Relaxed structures from a DFT study of GaEt3 adsorbed on a free monolayer of WSe2

They can include metastable forms and reference structures, such as a clean host or a free molecule. Learned potentials proposed many of the starting structures, and made any amorphous part.

A slab (C6GaH15Se32W16), relaxed in r2SCAN+rVV10 with the first atom held:
70
Lattice="13.1999 0 0 -6.5999 11.4314 0 0 0 24" pbc="T T F"
Se 1.65 0.953 5
Se 4.953 0.95 4.998
Se 8.256 0.952 5.001
Se 11.553 0.952 5.011
Se 0.003 3.808 4.999
Se 3.305 3.808 4.996
Se 6.605 3.81 4.998
Se 9.904 3.806 5.003
Se -1.646 6.667 5.001
Se 1.653 6.67 4.998
Se 4.952 6.666 4.997
Se 8.257 6.665 4.998
Se -3.295 9.524 5
Se 0.004 9.525 5.002
Se 3.306 9.526 5.002
Se 6.603 9.526 4.998
W 0.007 1.906 6.67
W 3.304 1.904 6.663
W 6.602 1.905 6.661
W 9.901 1.905 6.672
W -1.646 4.762 6.665
W 1.656 4.763 6.659
W 4.954 4.762 6.663
W 8.254 4.761 6.665
W -3.296 7.62 6.665
W 0.004 7.62 6.666
W 3.304 7.619 6.664
W 6.604 7.617 6.659
W -4.946 10.478 6.663
W -1.646 10.478 6.666
W 1.654 10.477 6.666
W 4.955 10.474 6.67
Se 1.657 0.951 8.33
Se 4.953 0.953 8.329
Se 8.245 0.952 8.326
Se 11.556 0.951 8.338
Se 0.009 3.817 8.323
Se 3.303 3.81 8.327
Se 6.603 3.809 8.329
Se 9.903 3.812 8.333
Se -1.646 6.667 8.332
Se 1.655 6.666 8.329
Se 4.955 6.667 8.328
Se 8.253 6.667 8.329
Se -3.297 9.525 8.331
Se 0.004 9.525 8.332
Se 3.304 9.521 8.332
Se 6.609 9.516 8.322
H 0.399 2.351 10.828
H 9.401 1.964 10.852
H 5.224 9.937 10.861
H -5.538 10.799 10.914
H 2.335 10.857 10.938
H -1.572 4.021 10.958
Ga 11.617 0.941 11.584
C 9.684 1.33 11.702
C -0.277 2.42 11.689
C 5.645 10.502 11.701
C 8.785 0.098 11.787
H 7.721 0.355 11.809
C -0.892 3.814 11.79
H -0.137 4.607 11.794
H 7.467 9.282 11.786
C 7.162 10.333 11.769
H 9.541 1.97 12.582
H 0.363 2.219 12.557
H 5.172 10.066 12.59
H -1.481 3.923 12.705
H -5.626 10.806 12.664
H 2.396 10.945 12.686

A slab (C6GaH15Se32W16), relaxed in r2SCAN+rVV10 with the first atom held:
70
Lattice="13.1999 0 0 -6.5999 11.4314 0 0 0 24" pbc="T T F"
Se 1.65 0.953 5
Se 11.55 0.949 5.003
Se 4.949 0.952 5
Se 8.25 0.95 5.002
Se -0.001 3.809 5.001
Se 3.301 3.81 5.001
Se 6.599 3.812 5.001
Se 9.9 3.811 5.001
Se -1.65 6.668 5.002
Se 1.652 6.669 5.003
Se 4.947 6.669 5.004
Se 8.251 6.668 5.001
Se -3.298 9.525 5.001
Se 0.002 9.528 5.004
Se 3.3 9.526 5.014
Se 6.598 9.527 5.002
W 0.001 1.905 6.666
W 3.3 1.905 6.666
W 6.598 1.906 6.663
W 9.9 1.906 6.664
W -1.65 4.763 6.666
W 1.65 4.761 6.664
W 4.95 4.763 6.667
W 8.25 4.763 6.666
W -3.3 7.621 6.666
W 0 7.62 6.665
W 3.3 7.617 6.674
W 6.601 7.62 6.665
W -4.948 10.479 6.663
W -1.65 10.479 6.667
W 1.648 10.481 6.674
W 4.953 10.48 6.673
Se 1.65 0.951 8.332
Se 4.95 0.953 8.332
Se 8.247 0.962 8.326
Se 11.55 0.957 8.332
Se 0.001 3.81 8.331
Se 3.299 3.81 8.332
Se 6.6 3.81 8.331
Se 9.9 3.81 8.331
Se -1.65 6.668 8.332
Se 1.644 6.661 8.328
Se 4.955 6.666 8.333
Se 8.25 6.668 8.332
Se -3.3 9.527 8.331
Se -0.004 9.524 8.333
Se 3.301 9.527 8.341
Se 6.609 9.524 8.326
H 9.682 0.544 10.903
H 3.315 6.488 10.935
H 1.328 8.137 10.908
H 5.532 8.528 10.919
H 0.66 11.076 10.942
H 5.972 11.074 10.928
Ga 3.315 9.55 11.646
C 2.028 8.055 11.748
C 2.663 11.412 11.745
C 7.742 0.125 11.798
H 7.42 1.172 11.803
H 1.919 5.863 11.807
C 2.664 6.666 11.796
C 5.253 9.183 11.752
H 7.208 10.179 11.807
C 6.141 10.426 11.793
H 9.721 0.433 12.634
H 1.411 8.224 12.639
H 5.411 8.57 12.649
H 3.286 6.544 12.686
H 5.936 11.032 12.679
H 0.729 11.085 12.692

A slab (C6GaH15Se32W16), relaxed in r2SCAN+rVV10 with the first atom held:
70
Lattice="13.1999 0 0 -6.5999 11.4314 0 0 0 24" pbc="T T F"
Se 1.65 0.953 5
Se 4.949 0.953 5.007
Se 8.246 0.954 5.008
Se 11.544 0.952 5.002
Se -0.004 3.816 5.002
Se 3.298 3.813 5.004
Se 6.597 3.811 5.007
Se 9.895 3.813 5.005
Se -1.654 6.672 5.007
Se 1.647 6.67 5.008
Se 4.946 6.67 5.007
Se 8.247 6.67 5.007
Se -3.303 9.527 5.007
Se -0.003 9.528 5.009
Se 3.295 9.526 5.007
Se 6.596 9.526 5.004
W -0.003 1.907 6.659
W 3.298 1.908 6.669
W 6.597 1.907 6.672
W 9.897 1.908 6.669
W -1.656 4.766 6.67
W 1.648 4.764 6.669
W 4.947 4.765 6.67
W 8.246 4.765 6.67
W -3.304 7.623 6.672
W -0.003 7.622 6.673
W 3.296 7.622 6.672
W 6.597 7.622 6.67
W -4.955 10.48 6.669
W -1.654 10.481 6.673
W 1.647 10.481 6.673
W 4.947 10.478 6.669
Se 1.644 0.958 8.327
Se 4.947 0.955 8.337
Se 8.249 0.956 8.338
Se 11.551 0.955 8.327
Se -0.005 3.808 8.327
Se 3.298 3.812 8.335
Se 6.596 3.813 8.337
Se 9.895 3.813 8.335
Se -1.654 6.67 8.337
Se 1.647 6.667 8.338
Se 4.947 6.669 8.337
Se 8.246 6.67 8.337
Se -3.306 9.53 8.338
Se -0.003 9.528 8.338
Se 3.297 9.527 8.337
Se 6.596 9.526 8.335
H 3.054 1.603 10.858
H -1.275 4.706 10.859
H 4.802 10.839 10.855
H 10.807 2.401 10.965
H 1.618 3.725 10.968
H -5.841 11.021 10.966
Ga -0.006 1.905 11.697
C 2.955 2.207 11.765
C 11.43 2.791 11.779
H 3.832 2.861 11.812
C 1.644 2.989 11.78
C -1.748 4.318 11.765
H 10.447 4.75 11.812
H 5.502 9.535 11.806
C 5.375 10.621 11.761
C -6.492 11.365 11.778
H 3.02 1.515 12.608
H -1.182 4.718 12.609
H 4.744 10.91 12.605
H 10.947 2.425 12.695
H 1.569 3.589 12.697
H -5.935 11.129 12.695
